Relaxed structures: Ta6AlGe

In Ta6AlGe, every Ge atom was replaced by Si, Ga or Sn. Each began in the structure of Ta6AlGe, and the atoms and the lattice relaxed within its symmetry.

Ta6AlGe (Pm-3), relaxed in BEEF-vdW (VASP):
{"group": "Pm-3", "cell": {"a": 5.194}, "sites": [["Al", "1a", 0, 0, 0], ["Ge", "1b", 0.5, 0.5, 0.5], ["Ta", "6f", 0, 0.5, 0.249]]}

Ta6AlSi (Pm-3), relaxed in r2SCAN (our DFT code):
{"group": "Pm-3", "cell": {"a": 5.139}, "sites": [["Al", "1a", 0, 0, 0], ["Si", "1b", 0.5, 0.5, 0.5], ["Ta", "6f", 0, 0.5, 0.2512]]}

Ta6AlSi (Pm-3), relaxed in PBEsol (our DFT code):
{"group": "Pm-3", "cell": {"a": 5.11}, "sites": [["Al", "1a", 0, 0, 0], ["Si", "1b", 0.5, 0.5, 0.5], ["Ta", "6f", 0, 0.5, 0.2517]]}

Ta6AlSi (Pm-3), relaxed in BEEF-vdW (VASP):
{"group": "Pm-3", "cell": {"a": 5.167}, "sites": [["Al", "1a", 0, 0, 0], ["Si", "1b", 0.5, 0.5, 0.5], ["Ta", "6f", 0, 0.5, 0.2512]]}

Ta6AlGa (Pm-3), relaxed in r2SCAN (our DFT code):
{"group": "Pm-3", "cell": {"a": 5.169}, "sites": [["Al", "1a", 0, 0, 0], ["Ga", "1b", 0.5, 0.5, 0.5], ["Ta", "6f", 0, 0.5, 0.2492]]}

Ta6AlGa (Pm-3), relaxed in BEEF-vdW (VASP):
{"group": "Pm-3", "cell": {"a": 5.202}, "sites": [["Al", "1a", 0, 0, 0], ["Ga", "1b", 0.5, 0.5, 0.5], ["Ta", "6f", 0, 0.5, 0.2491]]}

Ta6AlSn (Pm-3), relaxed in PBEsol (our DFT code):
{"group": "Pm-3", "cell": {"a": 5.208}, "sites": [["Al", "1a", 0, 0, 0], ["Sn", "1b", 0.5, 0.5, 0.5], ["Ta", "6f", 0, 0.5, 0.2462]]}

Ta6AlSn (Pm-3), relaxed in BEEF-vdW (VASP):
{"group": "Pm-3", "cell": {"a": 5.271}, "sites": [["Al", "1a", 0, 0, 0], ["Sn", "1b", 0.5, 0.5, 0.5], ["Ta", "6f", 0, 0.5, 0.2464]]}

Ta6AlSn (Pm-3), held on the lattice of Ta6AlGe, relaxed in r2SCAN (our DFT code):
{"group": "Pm-3", "cell": {"a": 5.163}, "sites": [["Al", "1a", 0, 0, 0], ["Sn", "1b", 0.5, 0.5, 0.5], ["Ta", "6f", 0, 0.5, 0.246]]}

Ta6AlSn (Pm-3), held on the lattice of Ta6AlGe, relaxed in PBEsol (our DFT code):
{"group": "Pm-3", "cell": {"a": 5.133}, "sites": [["Al", "1a", 0, 0, 0], ["Sn", "1b", 0.5, 0.5, 0.5], ["Ta", "6f", 0, 0.5, 0.2458]]}

Ta6AlSn (Pm-3), held on the lattice of Ta6AlGe, relaxed in BEEF-vdW (VASP):
{"group": "Pm-3", "cell": {"a": 5.194}, "sites": [["Al", "1a", 0, 0, 0], ["Sn", "1b", 0.5, 0.5, 0.5], ["Ta", "6f", 0, 0.5, 0.2462]]}
